Relaxed crystal structures

BaHgGe2O6 (P-31m), relaxed in r2SCAN:
{"group": "P-31m", "cell": {"a": 5.211, "c": 6.231}, "sites": [["Ba", "1a", 0, 0, 0], ["Hg", "1b", 0, 0, 0.5], ["Ge", "2d", "1/3", "2/3", 0.5], ["O", "6k", 0.3918, 0, 0.3251]]}

BaHgGe2O6 (C2/c), relaxed in r2SCAN:
{"group": "C2/c", "cell": {"a": 10.803, "b": 10.5, "c": 5.511, "beta": 103.81}, "sites": [["Hg", "4e", 0, 0.8986, 0.25], ["Ba", "4e", 0, 0.3114, 0.25], ["Ge", "8f", 0.2779, 0.0899, 0.1979], ["O", "8f", 0.1124, 0.0893, 0.1399], ["O", "8f", 0.351, 0.2318, 0.2925], ["O", "8f", 0.3407, 0.0194, 0.9556]]}

BaHgGe2O6 (P42/n), relaxed in r2SCAN:
{"group": "P4_2/n", "origin": 1, "cell": {"a": 7.668, "c": 11.794}, "sites": [["Ba", "4e", 0, 0.5, 0.2701], ["Hg", "4f", 0.5, 0.5, 0.1249], ["Ge", "8g", 0.2533, 0.1838, -0.0063], ["O", "8g", 0.2583, 0.961, 0.0328], ["O", "8g", 0.3443, 0.2682, 0.119], ["O", "8g", 0.3588, 0.2222, 0.8681]]}

BaHgGe2O6 (C2/c), relaxed in r2SCAN:
{"group": "C2/c", "cell": {"a": 10.674, "b": 11.985, "c": 5.054, "beta": 97.86}, "sites": [["Ba", "4e", 0, 0.1165, 0.25], ["Hg", "4e", 0, 0.678, 0.25], ["Ge", "8f", 0.21, 0.423, 0.2179], ["O", "8f", 0.1178, 0.3079, 0.1001], ["O", "8f", 0.1291, 0.0901, 0.7554], ["O", "8f", 0.16, 0.4534, 0.5336]]}

BaHgGe2O6 (P1), relaxed in r2SCAN:
{"group": "P1", "cell": {"a": 7.179, "b": 10.095, "c": 6.766, "alpha": 71.89, "beta": 102.58, "gamma": 95.87}, "sites": [["Ba", "1a", 0.047, 0.848, 0.321], ["Ba", "1a", 0.9203, 0.1362, 0.6815], ["Ba", "1a", 0.2701, 0.4958, 0.7685], ["Hg", "1a", 0.7312, 0.4873, 0.2382], ["Hg", "1a", 0.4265, 0.8214, 0.9644], ["Hg", "1a", 0.558, 0.1617, 0.0597], ["Ge", "1a", 0.0934, 0.2074, 0.1516], ["Ge", "1a", 0.8953, 0.7742, 0.8541], ["Ge", "1a", 0.2432, 0.4847, 0.2798], ["Ge", "1a", 0.7571, 0.5125, 0.7161], ["Ge", "1a", 0.4343, 0.1924, 0.5201], ["Ge", "1a", 0.5383, 0.8021, 0.4993], ["O", "1a", 0.2205, 0.2239, 0.9547], ["O", "1a", 0.7584, 0.7287, 0.0481], ["O", "1a", 0.8909, 0.1047, 0.109], ["O", "1a", 0.0831, 0.8857, 0.9067], ["O", "1a", 0.0619, 0.3776, 0.163], ["O", "1a", 0.9527, 0.6307, 0.7782], ["O", "1a", 0.403, 0.557, 0.116], ["O", "1a", 0.6512, 0.4279, 0.9297], ["O", "1a", 0.13, 0.5973, 0.3527], ["O", "1a", 0.8416, 0.4115, 0.591], ["O", "1a", 0.3594, 0.3565, 0.5165], ["O", "1a", 0.5876, 0.6279, 0.5222], ["O", "1a", 0.6003, 0.2151, 0.3569], ["O", "1a", 0.3655, 0.7896, 0.651], ["O", "1a", 0.5412, 0.0977, 0.7735], ["O", "1a", 0.4462, 0.894, 0.2388], ["O", "1a", 0.2131, 0.1144, 0.4173], ["O", "1a", 0.7617, 0.8768, 0.5987]]}

BaHgGe2O6 (P21/c), relaxed in r2SCAN:
{"group": "P2_1/c", "cell": {"a": 12.557, "b": 7.569, "c": 12.21, "beta": 116.48}, "sites": [["Hg", "2a", 0, 0, 0], ["Hg", "4e", 0.3286, 0.0421, 0.0193], ["Ba", "2d", 0.5, 0, 0.5], ["Ba", "4e", 0.1701, 0.4737, 0.0091], ["Ge", "4e", 0.7706, 0.5469, 0.2467], ["Ge", "4e", 0.846, 0.1465, 0.229], ["Ge", "4e", 0.6014, 0.2121, 0.2533], ["O", "4e", 0.7076, 0.0844, 0.2282], ["O", "4e", 0.8599, 0.3813, 0.2259], ["O", "4e", 0.645, 0.4389, 0.2499], ["O", "4e", 0.8533, 0.6444, 0.3915], ["O", "4e", 0.7187, 0.6718, 0.1173], ["O", "4e", 0.9526, 0.0755, 0.3665], ["O", "4e", 0.8315, 0.0817, 0.0851], ["O", "4e", 0.4677, 0.2079, 0.1188], ["O", "4e", 0.6161, 0.1655, 0.3957]]}

BaHgGe2O6 (P-1), relaxed in r2SCAN:
{"group": "P-1", "cell": {"a": 7.221, "b": 10.11, "c": 13.501, "alpha": 72.39, "beta": 102.32, "gamma": 95.32}, "sites": [["Ba", "2i", 0.072, 0.8635, 0.9023], ["Ba", "2i", 0.0616, 0.8485, 0.417], ["Ba", "2i", 0.2693, 0.4985, 0.1308], ["Hg", "2i", 0.2828, 0.5134, 0.6303], ["Hg", "2i", 0.4349, 0.8201, 0.2307], ["Hg", "2i", 0.4385, 0.8388, 0.7225], ["Ge", "2i", 0.0965, 0.2209, 0.8187], ["Ge", "2i", 0.0981, 0.2115, 0.3296], ["Ge", "2i", 0.2243, 0.4891, 0.8771], ["Ge", "2i", 0.2498, 0.4781, 0.4027], ["Ge", "2i", 0.4435, 0.2021, 0], ["Ge", "2i", 0.4452, 0.1869, 0.5097], ["O", "2i", 0.2297, 0.2338, 0.2325], ["O", "2i", 0.2282, 0.2651, 0.7198], ["O", "2i", 0.9084, 0.1115, 0.7926], ["O", "2i", 0.9009, 0.107, 0.307], ["O", "2i", 0.0349, 0.3709, 0.8462], ["O", "2i", 0.058, 0.3723, 0.3513], ["O", "2i", 0.3599, 0.5591, 0.7816], ["O", "2i", 0.3787, 0.5608, 0.3073], ["O", "2i", 0.1248, 0.6017, 0.9214], ["O", "2i", 0.1661, 0.5835, 0.4629], ["O", "2i", 0.3782, 0.3738, 0.989], ["O", "2i", 0.385, 0.3525, 0.5096], ["O", "2i", 0.6159, 0.2175, 0.9231], ["O", "2i", 0.6119, 0.1995, 0.431], ["O", "2i", 0.5455, 0.1133, 0.1285], ["O", "2i", 0.5459, 0.0958, 0.6387], ["O", "2i", 0.2267, 0.1238, 0.9485], ["O", "2i", 0.2222, 0.1131, 0.4599]]}

BaHgGe2O6 (Pbcn), relaxed in r2SCAN:
{"group": "Pbcn", "cell": {"a": 10.494, "b": 11.892, "c": 5.143}, "sites": [["Ba", "4c", 0, 0.1175, 0.25], ["Hg", "4c", 0, 0.6784, 0.25], ["Ge", "8d", 0.204, 0.424, 0.1754], ["O", "8d", 0.1212, 0.3053, 0.0619], ["O", "8d", 0.3664, 0.415, 0.1761], ["O", "8d", 0.1473, 0.4566, 0.4932]]}

BaHgGe2O6 (P21), relaxed in r2SCAN:
{"group": "P2_1", "cell": {"a": 5.757, "b": 13.513, "c": 4.516, "beta": 100.5}, "sites": [["Ba", "2a", 0.2046, 0.115, 0.0241], ["Hg", "2a", 0.2453, 0.4289, 0.5137], ["Ge", "2a", 0.3011, 0.6899, 0.4882], ["Ge", "2a", 0.264, 0.8503, 0.9885], ["O", "2a", 0.4253, 0.7799, 0.7709], ["O", "2a", 0.126, 0.7677, 0.2043], ["O", "2a", 0.099, 0.6095, 0.5891], ["O", "2a", 0.5495, 0.6399, 0.3951], ["O", "2a", 0.0462, 0.9309, 0.8084], ["O", "2a", 0.4531, 0.939, 0.1849]]}

BaHgGe2O6 (P21/c), relaxed in r2SCAN:
{"group": "P2_1/c", "cell": {"a": 8.364, "b": 6.248, "c": 14.663, "beta": 118.79}, "sites": [["Ba", "4e", 0.9651, 0.6307, 0.836], ["Hg", "4e", 0.4731, 0.5643, 0.8773], ["Ge", "4e", 0.2066, 0.1288, 0.9598], ["Ge", "4e", 0.7652, 0.1676, 0.86], ["O", "4e", -0.0011, 0.2201, 0.9574], ["O", "4e", 0.3305, -0.0132, 0.0775], ["O", "4e", 0.3163, 0.3755, 0.9723], ["O", "4e", 0.6752, 0.4167, 0.8202], ["O", "4e", 0.1596, 0.9806, 0.8523], ["O", "4e", 0.769, 1.0128, 0.7601]]}

BaHgGe2O6 (P21/c), relaxed in r2SCAN:
{"group": "P2_1/c", "cell": {"a": 8.242, "b": 6.031, "c": 13.999, "beta": 115.01}, "sites": [["Hg", "4e", 0.8574, 0.7126, 0.8201], ["Ba", "4e", 0.4241, 0.6713, 0.858], ["Ge", "4e", 0.1573, 0.1339, 0.9008], ["Ge", "4e", 0.7854, 0.1931, 0.9196], ["O", "4e", 0.0178, 0.2391, 0.958], ["O", "4e", 0.3045, 0.0494, 0.1543], ["O", "4e", 0.3445, 0.2909, 0.9304], ["O", "4e", 0.6695, 0.4125, 0.8439], ["O", "4e", 0.2191, 0.8556, 0.9561], ["O", "4e", 0.0238, 0.0646, 0.768]]}

BaHgGe2O6 (P-1), relaxed in r2SCAN:
{"group": "P-1", "cell": {"a": 8.782, "b": 10.065, "c": 13.584, "alpha": 71.96, "beta": 53.47, "gamma": 80.06}, "sites": [["Ba", "2i", 0.0197, 0.8681, 0.8723], ["Ba", "2i", 0.0674, 0.839, 0.4063], ["Ba", "2i", 0.2657, 0.5104, 0.9931], ["Hg", "2i", 0.2927, 0.5111, 0.4923], ["Hg", "2i", 0.422, 0.8343, 0.0118], ["Hg", "2i", 0.4361, 0.8346, 0.5001], ["Ge", "2i", 0.0769, 0.2299, 0.7587], ["Ge", "2i", 0.1429, 0.2072, 0.2786], ["Ge", "2i", 0.2149, 0.4895, 0.7662], ["Ge", "2i", 0.2679, 0.4804, 0.2754], ["Ge", "2i", 0.3994, 0.1884, 0.7962], ["Ge", "2i", 0.4994, 0.1927, 0.2718], ["O", "2i", 0.2697, 0.2423, 0.1158], ["O", "2i", 0.2177, 0.2611, 0.5951], ["O", "2i", 0.8809, 0.1303, 0.8213], ["O", "2i", 0.9465, 0.1024, 0.3608], ["O", "2i", 0.0285, 0.3876, 0.8041], ["O", "2i", 0.0832, 0.36, 0.336], ["O", "2i", 0.3671, 0.5573, 0.603], ["O", "2i", 0.3718, 0.571, 0.1198], ["O", "2i", 0.1028, 0.6039, 0.8594], ["O", "2i", 0.185, 0.5801, 0.3813], ["O", "2i", 0.3303, 0.3589, 0.8247], ["O", "2i", 0.4461, 0.3687, 0.2836], ["O", "2i", 0.5822, 0.2054, 0.6352], ["O", "2i", 0.6697, 0.1997, 0.1127], ["O", "2i", 0.4484, 0.0906, 0.9023], ["O", "2i", 0.5951, 0.1036, 0.3557], ["O", "2i", 0.1866, 0.1234, 0.8345], ["O", "2i", 0.2797, 0.1134, 0.3382]]}

BaHgGe2O6 (P-1), no spin, relaxed in r2SCAN:
{"group": "P-1", "cell": {"a": 8.788, "b": 10.283, "c": 13.527, "alpha": 110.9, "beta": 53.37, "gamma": 104.09}, "sites": [["Ba", "2i", 0.0557, 0.3573, 0.0523], ["Ba", "2i", 0.0751, 0.351, 0.5561], ["Ba", "2i", 0.2698, 0.008, 0.9969], ["Hg", "2i", 0.2843, 0.0114, 0.5012], ["Hg", "2i", 0.43, 0.3322, 0.1767], ["Hg", "2i", 0.4421, 0.3313, 0.67], ["Ge", "2i", 0.0869, 0.7154, 0.6302], ["Ge", "2i", 0.1085, 0.7156, 0.1384], ["Ge", "2i", 0.2219, 0.983, 0.7606], ["Ge", "2i", 0.2544, 0.9818, 0.2697], ["Ge", "2i", 0.4317, 0.6978, 0.6324], ["Ge", "2i", 0.4576, 0.6891, 0.1278], ["O", "2i", 0.2454, 0.7426, 0.9882], ["O", "2i", 0.2152, 0.7597, 0.4871], ["O", "2i", 0.8956, 0.6053, 0.6464], ["O", "2i", 0.9121, 0.611, 0.159], ["O", "2i", 0.0313, 0.8679, 0.7603], ["O", "2i", 0.0622, 0.8705, 0.2668], ["O", "2i", 0.3671, 0.0515, 0.6307], ["O", "2i", 0.3687, 0.0717, 0.1564], ["O", "2i", 0.1156, 0.0987, 0.9093], ["O", "2i", 0.1774, 0.0822, 0.4239], ["O", "2i", 0.3538, 0.8624, 0.7498], ["O", "2i", 0.417, 0.8633, 0.2274], ["O", "2i", 0.6008, 0.7148, 0.4772], ["O", "2i", 0.628, 0.7005, 0.9714], ["O", "2i", 0.5339, 0.6064, 0.6626], ["O", "2i", 0.5554, 0.5985, 0.1631], ["O", "2i", 0.2156, 0.6181, 0.6467], ["O", "2i", 0.2323, 0.6168, 0.1572]]}

BaCaGe2O6 (P-1), no spin, relaxed in r2SCAN:
{"group": "P-1", "cell": {"a": 8.788, "b": 9.928, "c": 14, "alpha": 69.88, "beta": 51.3, "gamma": 79.39}, "sites": [["Ba", "2i", 0.0495, 0.8617, 0.8729], ["Ba", "2i", 0.0597, 0.8469, 0.3864], ["Ba", "2i", 0.2714, 0.5101, 0.9902], ["Ca", "2i", 0.291, 0.5153, 0.4898], ["Ca", "2i", 0.4317, 0.8375, 0.0045], ["Ca", "2i", 0.4398, 0.8314, 0.5031], ["Ge", "2i", 0.0932, 0.2242, 0.7684], ["Ge", "2i", 0.0933, 0.2158, 0.2874], ["Ge", "2i", 0.2311, 0.4916, 0.7665], ["Ge", "2i", 0.2402, 0.4883, 0.278], ["Ge", "2i", 0.4318, 0.1929, 0.7883], ["Ge", "2i", 0.4505, 0.1812, 0.2866], ["O", "2i", 0.2487, 0.2404, 0.1247], ["O", "2i", 0.2401, 0.2658, 0.6034], ["O", "2i", 0.893, 0.1193, 0.8378], ["O", "2i", 0.8882, 0.115, 0.3604], ["O", "2i", 0.0379, 0.3807, 0.8166], ["O", "2i", 0.0388, 0.3725, 0.3397], ["O", "2i", 0.3839, 0.5657, 0.6027], ["O", "2i", 0.365, 0.5797, 0.1173], ["O", "2i", 0.1149, 0.6044, 0.8599], ["O", "2i", 0.1562, 0.5891, 0.3779], ["O", "2i", 0.3486, 0.3611, 0.8252], ["O", "2i", 0.3942, 0.3591, 0.3048], ["O", "2i", 0.6071, 0.2309, 0.6239], ["O", "2i", 0.6277, 0.2023, 0.1245], ["O", "2i", 0.5009, 0.0888, 0.8809], ["O", "2i", 0.529, 0.0802, 0.3747], ["O", "2i", 0.211, 0.1183, 0.8382], ["O", "2i", 0.2161, 0.1101, 0.3543]]}

BaCaGe2O6 (C2/c), no spin, relaxed in r2SCAN:
{"group": "C2/c", "cell": {"a": 10.539, "b": 11.142, "c": 5.188, "beta": 94.35}, "sites": [["Ba", "4e", 0, 0.1096, 0.25], ["Ca", "4e", 0, 0.6868, 0.25], ["Ge", "8f", 0.2109, 0.4144, 0.2622], ["O", "8f", 0.1169, 0.3028, 0.1323], ["O", "8f", 0.1266, 0.1078, 0.7231], ["O", "8f", 0.166, 0.4469, 0.5882]]}

BaHgGe2O6 (P-1), relaxed in r2SCAN:
{"group": "P-1", "cell": {"a": 5.839, "b": 7.84, "c": 8.307, "alpha": 116.26, "beta": 105.42, "gamma": 93.7}, "sites": [["Ba", "2i", 0.169, 0.2785, 0.2779], ["Hg", "2i", 0.239, 0.8174, 0.3634], ["Ge", "2i", 0.2872, 0.423, 0.7629], ["Ge", "2i", 0.4878, 0.8688, 0.075], ["O", "2i", 0.0031, 0.6661, 0.4207], ["O", "2i", 0.2466, 0.6573, 0.9119], ["O", "2i", 0.2893, 0.017, 0.9795], ["O", "2i", 0.296, 0.2804, 0.8758], ["O", "2i", 0.4361, 0.9894, 0.2987], ["O", "2i", 0.4963, 0.4294, 0.6528]]}

BaCaGe2O6 (P-1), no spin, relaxed in r2SCAN:
{"group": "P-1", "cell": {"a": 5.755, "b": 7.892, "c": 8.265, "alpha": 119.28, "beta": 108.31, "gamma": 90.52}, "sites": [["Ba", "2i", 0.1645, 0.2848, 0.2831], ["Ca", "2i", 0.2466, 0.8001, 0.3483], ["Ge", "2i", 0.2773, 0.4251, 0.7704], ["Ge", "2i", 0.5215, 0.8916, 0.102], ["O", "2i", 0.009, 0.635, 0.4192], ["O", "2i", 0.2821, 0.6639, 0.9723], ["O", "2i", 0.2781, -0.0002, 0.9656], ["O", "2i", 0.2255, 0.2401, 0.8279], ["O", "2i", 0.4756, 1.0261, 0.3284], ["O", "2i", 0.5166, 0.4336, 0.6887]]}
